Relaxed structures: Cc Cu2SiS3(010) on F-43m ErNiSb(110)

3 cells of Cu2SiS3(010) on 4 of ErNiSb(110), with [001] along [001]; the film is strained by +0.4% and −1.8% in the plane and +0.3% along its normal. The learned potential PET-MAD placed the film on the substrate, for up to three pairs of terminations. DFT then relaxed up to 6 Å on each side of the interface, with the rest of the substrate held and the rest of the film rigid, and the same atoms of each slab alone.

The interface (48 Cu, 40 Er, 40 Ni, 72 S, 40 Sb and 24 Si atoms), relaxed in r2SCAN+rVV10:
264
Lattice="0 6.2516 0 -17.6822 0 0 0 0 57.6" pbc="T T F"
Sb -15.472 0.061 7.223
Sb -11.052 0.061 7.223
Sb -6.631 0.061 7.223
Sb -2.211 0.061 7.223
Er -15.475 3.178 7.278
Er -11.054 3.178 7.278
Er -6.634 3.178 7.278
Er -2.213 3.178 7.278
Ni -13.265 1.495 7.475
Ni -8.845 1.495 7.475
Ni -4.424 1.495 7.475
Ni -0.004 1.495 7.475
Er -13.262 0.001 9.549
Er -8.841 0.001 9.549
Er -4.42 0.001 9.549
Er 0 0.001 9.549
Sb -13.264 3.139 9.524
Sb -8.843 3.139 9.524
Sb -4.423 3.139 9.524
Sb -0.002 3.139 9.524
Ni -15.472 4.662 9.543
Ni -11.052 4.662 9.543
Ni -6.631 4.662 9.543
Ni -2.211 4.662 9.543
Sb -15.472 0 11.788
Sb -11.051 0 11.788
Sb -6.631 0 11.788
Sb -2.21 0 11.788
Ni -13.262 1.563 11.788
Ni -8.841 1.563 11.788
Ni -4.421 1.563 11.788
Ni 0 1.563 11.788
Er -15.472 3.126 11.788
Er -11.051 3.126 11.788
Er -6.631 3.126 11.788
Er -2.21 3.126 11.788
Er -13.262 0 13.999
Er -8.841 0 13.999
Er -4.421 0 13.999
Er 0 0 13.999
Sb -13.262 3.126 13.999
Sb -8.841 3.126 13.999
Sb -4.421 3.126 13.999
Sb 0 3.126 13.999
Ni -15.472 4.689 13.999
Ni -11.051 4.689 13.999
Ni -6.631 4.689 13.999
Ni -2.21 4.689 13.999
Sb -15.472 0 16.209
Sb -11.051 0 16.209
Sb -6.631 0 16.209
Sb -2.21 0 16.209
Ni -13.262 1.563 16.209
Ni -8.841 1.563 16.209
Ni -4.421 1.563 16.209
Ni 0 1.563 16.209
Er -15.472 3.126 16.209
Er -11.051 3.126 16.209
Er -6.631 3.126 16.209
Er -2.21 3.126 16.209
Er -13.262 0 18.419
Er -8.841 0 18.419
Er -4.421 0 18.419
Er 0 0 18.419
Sb -13.262 3.126 18.419
Sb -8.841 3.126 18.419
Sb -4.421 3.126 18.419
Sb 0 3.126 18.419
Ni -15.472 4.689 18.419
Ni -11.051 4.689 18.419
Ni -6.631 4.689 18.419
Ni -2.21 4.689 18.419
Sb -15.472 0 20.629
Sb -11.051 0 20.629
Sb -6.631 0 20.629
Sb -2.21 0 20.629
Ni -13.262 1.563 20.629
Ni -8.841 1.563 20.629
Ni -4.421 1.563 20.629
Ni 0 1.563 20.629
Er -15.472 3.126 20.629
Er -11.051 3.126 20.629
Er -6.631 3.126 20.629
Er -2.21 3.126 20.629
Sb -13.263 3.133 22.84
Sb -4.436 3.123 22.805
Ni -15.467 4.671 22.819
Ni -11.038 4.696 22.833
Ni -6.634 4.698 22.844
Ni -2.216 4.684 22.826
Er -13.239 6.246 22.829
Er -0.02 6.22 22.813
Er -8.833 0.014 22.864
Sb -17.663 3.103 22.863
Sb -8.84 3.136 22.868
Er -4.417 6.247 22.885
Sb -15.482 0.111 24.926
Ni -17.669 1.497 25.019
Ni -13.262 1.558 24.978
Ni -4.422 1.55 25.031
Er -2.285 3.113 24.986
Sb -6.668 0.035 25.127
Sb -11.029 0.102 25.081
Ni -8.831 1.595 25.096
Er -11.106 3.221 25.115
Er -6.558 3.161 25.067
Sb -2.134 6.228 25.136
Er -15.415 3.252 25.166
Sb -0.143 2.926 27.037
Sb -8.786 3.288 27.055
Ni -2.112 4.587 27.221
Er -13.43 5.9 27.176
Er -4.371 0.037 27.296
Sb -13.241 2.854 27.293
Sb -4.429 3.21 27.29
Ni -6.68 4.821 27.392
Er -17.385 5.983 27.478
Er -8.81 0.162 27.627
Ni -15.568 3.756 28.012
Ni -11.06 3.874 27.992
S -7.201 1.632 29.398
Si -6.443 5.811 29.446
Cu -3.375 4.303 29.537
Cu -15.291 6.202 29.537
Si -0.364 2.503 29.607
S -1.11 4.588 29.555
S -13.015 0.194 29.691
S -15.908 2.229 29.675
Cu -9.226 2.63 29.693
S -10.016 4.824 29.731
S -4.334 0.113 29.846
Si -12.173 4.495 29.755
S -1.247 1.463 31.243
Cu -6.584 2.879 31.187
S -12.947 3.4 31.376
S -7.056 5.074 31.377
Cu -12.3 1.282 31.53
Cu -15.204 3.302 31.542
S -4.214 3.346 31.517
Cu -0.624 5.592 31.537
Cu -3.49 1.226 31.602
S -10.042 1.392 31.552
S -16.019 5.431 31.608
Cu -9.181 5.575 31.797
Cu -6.49 0.026 33.181
Si -15.165 0.082 33.304
S -13.078 0.216 33.349
Si -9.231 2.172 33.327
S -7.152 2.199 33.336
Cu -0.576 2.262 33.272
Si -3.411 4.226 33.257
Cu -12.335 4.344 33.319
S -1.32 4.404 33.319
S -4.188 0.065 33.424
S -15.959 2.165 33.402
S -10.054 4.256 33.431
S -10.069 1.112 35.09
S -4.175 3.196 35.09
S -15.963 5.279 35.09
Si -3.376 1.124 35.193
Cu -12.354 1.198 35.232
S -1.294 1.251 35.184
Si -15.164 3.208 35.193
S -13.083 3.335 35.184
Cu -6.46 3.281 35.232
Si -9.27 5.292 35.193
S -7.189 5.419 35.184
Cu -0.566 5.365 35.232
S -4.195 0.226 36.897
S -15.983 2.31 36.897
S -10.089 4.394 36.897
Cu -15.308 0.153 36.965
Cu -9.414 2.237 36.965
Cu -3.52 4.321 36.965
Cu -6.47 0.151 37.09
Cu -0.576 2.235 37.09
Cu -12.364 4.319 37.09
S -13.035 0.224 37.16
S -7.141 2.308 37.16
S -1.247 4.392 37.16
Cu -3.516 1.198 38.824
Cu -15.304 3.282 38.824
Cu -9.41 5.366 38.824
Si -12.215 1.124 38.863
S -10.133 1.254 38.873
Si -6.32 3.208 38.863
S -4.239 3.338 38.873
Si -0.426 5.292 38.863
S -16.027 5.422 38.873
S -1.23 1.109 38.967
S -13.018 3.193 38.967
S -7.124 5.277 38.967
S -13.016 0.07 40.64
S -7.122 2.154 40.64
S -1.228 4.237 40.64
Si -6.323 0.082 40.743
S -4.242 0.209 40.734
Si -0.429 2.166 40.743
S -16.03 2.293 40.734
Si -12.217 4.25 40.743
S -10.136 4.377 40.734
Cu -15.301 0.155 40.782
Cu -9.407 2.239 40.782
Cu -3.513 4.323 40.782
S -1.248 1.268 42.448
S -13.036 3.352 42.448
S -7.142 5.436 42.448
Cu -12.361 1.195 42.515
Cu -6.467 3.279 42.515
Cu -0.573 5.363 42.515
Cu -3.523 1.193 42.641
Cu -15.311 3.277 42.641
Cu -9.417 5.361 42.641
S -10.088 1.266 42.71
S -4.194 3.35 42.71
S -15.982 5.434 42.71
Si -15.162 0.082 44.413
S -13.08 0.212 44.423
Cu -6.463 0.156 44.374
Si -9.268 2.166 44.413
Cu -0.569 2.24 44.374
S -7.186 2.296 44.423
Si -3.373 4.25 44.413
Cu -12.357 4.324 44.374
S -1.292 4.38 44.423
S -4.177 0.068 44.518
S -15.965 2.151 44.518
S -10.071 4.235 44.518
S -10.054 1.115 46.205
S -4.16 3.198 46.205
S -15.948 5.282 46.205
Si -3.389 1.111 46.306
S -1.3 1.246 46.274
Si -15.177 3.195 46.306
S -13.088 3.33 46.274
Si -9.283 5.279 46.306
S -7.194 5.414 46.274
Cu -12.352 1.181 46.362
Cu -6.458 3.265 46.362
Cu -0.564 5.349 46.362
S -4.201 0.195 47.993
S -15.99 2.278 47.993
S -10.095 4.362 47.993
Cu -15.319 0.085 48.191
Cu -9.425 2.169 48.191
Cu -3.531 4.253 48.191
S -12.994 0.158 48.279
Cu -0.592 2.01 48.325
S -7.1 2.242 48.279
Cu -12.38 4.094 48.325
S -1.206 4.326 48.279
Cu -6.486 6.178 48.325
Si -12.057 1.622 49.437
Cu -3.213 1.595 49.404
Cu -15.001 3.679 49.404
Si -6.163 3.706 49.437
Cu -9.107 5.762 49.404
Si -0.269 5.79 49.437
S -10.156 1.309 50.179
S -4.262 3.393 50.179
S -16.05 5.477 50.179
S -1.24 1.132 50.318
S -13.028 3.216 50.318
S -7.134 5.3 50.318

The strained slab of Cc Cu2SiS3(010) alone (48 Cu, 72 S and 24 Si atoms), relaxed in r2SCAN+rVV10:
144
Lattice="0 6.2516 0 -17.6822 0 0 0 0 34.56" pbc="T T F"
S -13.021 0.121 6.756
S -7.127 2.205 6.756
S -1.232 4.289 6.756
S -4.239 0.309 6.905
S -16.027 2.393 6.905
S -10.133 4.476 6.905
Cu -15.004 0.573 7.65
Cu -9.11 2.657 7.65
Cu -3.216 4.741 7.65
Si -6.151 0.607 7.651
Si -0.257 2.69 7.651
Si -12.045 4.774 7.651
Cu -12.351 0.989 8.738
Cu -6.457 3.073 8.738
Cu -0.562 5.157 8.738
S -1.193 1.199 8.789
S -12.981 3.283 8.789
S -7.087 5.367 8.789
Cu -3.499 1.166 8.893
Cu -15.287 3.25 8.893
Cu -9.393 5.334 8.893
S -10.078 1.265 9.091
S -4.184 3.349 9.091
S -15.972 5.433 9.091
Cu -6.464 0.146 10.712
Cu -0.57 2.23 10.712
Cu -12.358 4.314 10.712
Si -15.16 0.085 10.791
S -13.071 0.222 10.801
Si -9.266 2.169 10.791
S -7.177 2.306 10.801
Si -3.372 4.253 10.791
S -1.283 4.39 10.801
S -4.151 0.091 10.877
S -15.939 2.175 10.877
S -10.045 4.258 10.877
S -10.057 1.124 12.566
S -4.163 3.208 12.566
S -15.951 5.292 12.566
Si -3.363 1.137 12.669
Cu -12.342 1.21 12.708
S -1.282 1.264 12.66
Si -15.151 3.22 12.669
S -13.07 3.348 12.66
Cu -6.448 3.294 12.708
Si -9.257 5.304 12.669
S -7.176 5.431 12.66
Cu -0.554 5.378 12.708
Cu -15.296 0.166 14.441
S -4.183 0.239 14.373
Cu -9.402 2.25 14.441
S -15.971 2.323 14.373
Cu -3.508 4.334 14.441
S -10.077 4.407 14.373
S -13.023 0.237 14.635
Cu -6.457 0.164 14.566
Cu -0.563 2.248 14.566
S -7.128 2.321 14.635
Cu -12.351 4.332 14.566
S -1.234 4.404 14.635
Si -12.202 1.136 16.339
Cu -3.503 1.211 16.3
S -10.121 1.266 16.349
Si -6.308 3.22 16.339
Cu -15.291 3.295 16.3
S -4.227 3.35 16.349
Si -0.414 5.304 16.339
S -16.015 5.434 16.349
Cu -9.397 5.378 16.3
S -1.217 1.122 16.443
S -13.005 3.206 16.443
S -7.111 5.29 16.443
S -13.004 0.082 18.116
S -7.11 2.166 18.116
S -1.216 4.25 18.116
Si -6.31 0.095 18.219
S -4.229 0.222 18.21
Si -0.416 2.178 18.219
S -16.017 2.306 18.21
Si -12.204 4.262 18.219
S -10.123 4.39 18.21
Cu -15.289 0.168 18.258
Cu -9.395 2.252 18.258
Cu -3.501 4.336 18.258
S -1.236 1.281 19.924
S -13.024 3.365 19.924
S -7.13 5.448 19.924
Cu -12.349 1.208 19.991
Cu -6.455 3.292 19.991
Cu -0.561 5.376 19.991
Cu -3.51 1.206 20.117
Cu -15.298 3.29 20.117
Cu -9.404 5.374 20.117
S -10.075 1.279 20.186
S -4.181 3.363 20.186
S -15.97 5.447 20.186
Si -15.149 0.094 21.889
S -13.068 0.224 21.899
Cu -6.45 0.169 21.85
Si -9.255 2.178 21.889
S -7.174 2.308 21.899
Cu -0.556 2.253 21.85
Cu -12.344 4.336 21.85
Si -3.361 4.262 21.889
S -1.28 4.392 21.899
S -4.164 0.08 21.994
S -15.952 2.164 21.994
S -10.058 4.248 21.994
S -10.041 1.127 23.68
S -4.147 3.211 23.68
S -15.935 5.295 23.68
Si -3.377 1.124 23.782
Cu -12.34 1.194 23.838
S -1.287 1.259 23.75
Si -15.165 3.208 23.782
S -13.075 3.342 23.75
Cu -6.446 3.278 23.838
Si -9.271 5.292 23.782
S -7.181 5.426 23.75
Cu -0.552 5.361 23.838
S -4.189 0.207 25.469
S -15.977 2.291 25.469
S -10.083 4.375 25.469
Cu -15.306 0.097 25.666
Cu -9.412 2.181 25.666
Cu -3.518 4.265 25.666
S -12.981 0.171 25.755
Cu -0.579 2.023 25.802
S -7.087 2.255 25.755
Cu -12.367 4.107 25.802
S -1.193 4.338 25.755
Cu -6.473 6.191 25.802
Si -12.044 1.634 26.913
Cu -3.2 1.607 26.88
Cu -14.989 3.691 26.88
Si -6.15 3.718 26.913
Cu -9.095 5.775 26.88
Si -0.256 5.802 26.913
S -10.144 1.322 27.655
S -4.25 3.406 27.655
S -16.038 5.49 27.655
S -1.228 1.145 27.794
S -13.016 3.229 27.794
S -7.122 5.312 27.794
